Relaxed structures from a DFT study of gaseous TaF5; name: tantalum pentafluoride

They can include metastable forms and fragments. An ion may have rearranged or come apart. Learned potentials proposed many of the starting structures.

The cation of TaF5 (5 F and 1 Ta atoms, charge +1, doublet), relaxed in ωB97X-D3(BJ):
6
pbc="F F F"
Ta 0.015 -0.328 0.159
F 0.979 0.722 1.274
F -0.093 1.983 -0.956
F 0.149 -1.99 0.842
F -1.75 0.061 0.196
F 0.7 -0.449 -1.515

The anion of TaF5 (5 F and 1 Ta atoms, charge -1, doublet), relaxed in ωB97X-D3(BJ):
6
pbc="F F F"
Ta 0.023 -0.032 -0.066
F 1.336 0.011 1.367
F -0.913 -0.747 -1.602
F -0.513 1.717 0.573
F -1.512 -0.699 0.924
F 1.578 -0.25 -1.196
